Relaxed structures: In0.5Ga0.5As/In0.5Al0.5As on InP(001)

Each layer is strained to the substrate's lattice, and an alloy is one quasirandom cell.

A superlattice of the two layers (Al12As48Ga12In24), relaxed in r2SCAN:
96
Lattice="8.3226 0 0 0 8.3226 0 0 0 35.1006" pbc="T T T"
Ga 8.286 4.201 0.649
Ga 4.192 4.192 0.675
Ga 4.202 8.282 0.681
In 8.291 8.287 0.693
As 2.074 4.187 1.963
As 6.242 4.243 2.078
As 2.196 8.309 2.079
As 6.132 8.228 2.196
In 2.125 2.127 3.583
In 6.208 2.114 3.624
In 2.115 6.206 3.616
Ga 6.201 6.195 3.587
As 8.207 6.24 4.998
As 0.016 2.074 5.116
As 4.274 6.133 5.12
As 4.156 2.191 5.237
Ga 4.203 4.2 6.641
In 8.289 4.196 6.627
In 4.198 8.288 6.637
In 8.28 8.279 6.633
As 2.187 4.268 8.043
As 6.141 4.163 8.156
As 2.077 8.211 8.155
As 6.241 0.005 8.27
Ga 2.12 6.203 9.547
In 2.114 2.112 9.555
Ga 6.204 2.117 9.576
Ga 6.212 6.212 9.562
As 0.006 6.134 10.862
As 8.218 2.191 10.968
As 4.164 6.242 10.971
As 4.264 2.072 11.077
Ga 4.189 4.191 12.371
Ga 8.286 4.199 12.374
Ga 4.201 8.284 12.404
In 8.293 8.289 12.368
As 2.086 4.155 13.674
As 2.175 0.011 13.781
As 6.225 4.268 13.783
As 6.157 8.211 13.892
In 2.122 2.119 15.324
In 6.209 2.112 15.294
In 2.112 6.209 15.289
Ga 6.201 6.203 15.311
As 8.226 6.144 16.714
As 8.308 2.174 16.835
As 4.249 6.227 16.828
As 4.185 2.087 16.948
Al 4.192 4.191 18.232
Al 8.284 4.195 18.207
Al 4.196 8.288 18.227
In 8.282 8.284 18.243
As 2.073 4.191 19.506
As 6.243 4.258 19.625
As 2.193 8.306 19.625
As 6.121 8.229 19.745
In 2.119 2.125 21.13
Al 6.208 6.206 21.143
In 6.207 2.119 21.165
In 2.116 6.208 21.17
As 8.209 6.241 22.554
As 0.011 2.079 22.665
As 4.281 6.127 22.67
As 4.154 2.189 22.781
Al 4.193 4.193 24.184
In 8.284 4.196 24.185
In 4.196 8.287 24.181
In 8.283 8.286 24.184
As 2.187 4.277 25.595
As 6.127 4.163 25.709
As 2.078 8.217 25.708
As 6.239 0.003 25.822
In 2.117 2.118 27.107
Al 6.208 2.114 27.113
Al 2.113 6.212 27.1
Al 6.21 6.214 27.107
As 0.001 6.124 28.401
As 8.214 2.193 28.514
As 4.161 6.246 28.517
As 4.275 2.077 28.628
Al 4.189 4.193 29.916
Al 8.289 4.195 29.924
Al 4.192 8.291 29.943
In 8.287 8.287 29.91
As 2.088 4.155 31.208
As 2.172 0.012 31.323
As 6.227 4.281 31.318
As 6.145 8.212 31.435
In 6.213 2.119 32.83
In 2.114 6.208 32.833
In 2.12 2.122 32.868
Al 6.211 6.208 32.856
As 8.231 6.154 34.257
As 8.307 2.173 34.377
As 4.255 6.226 34.362
As 4.19 2.086 34.479
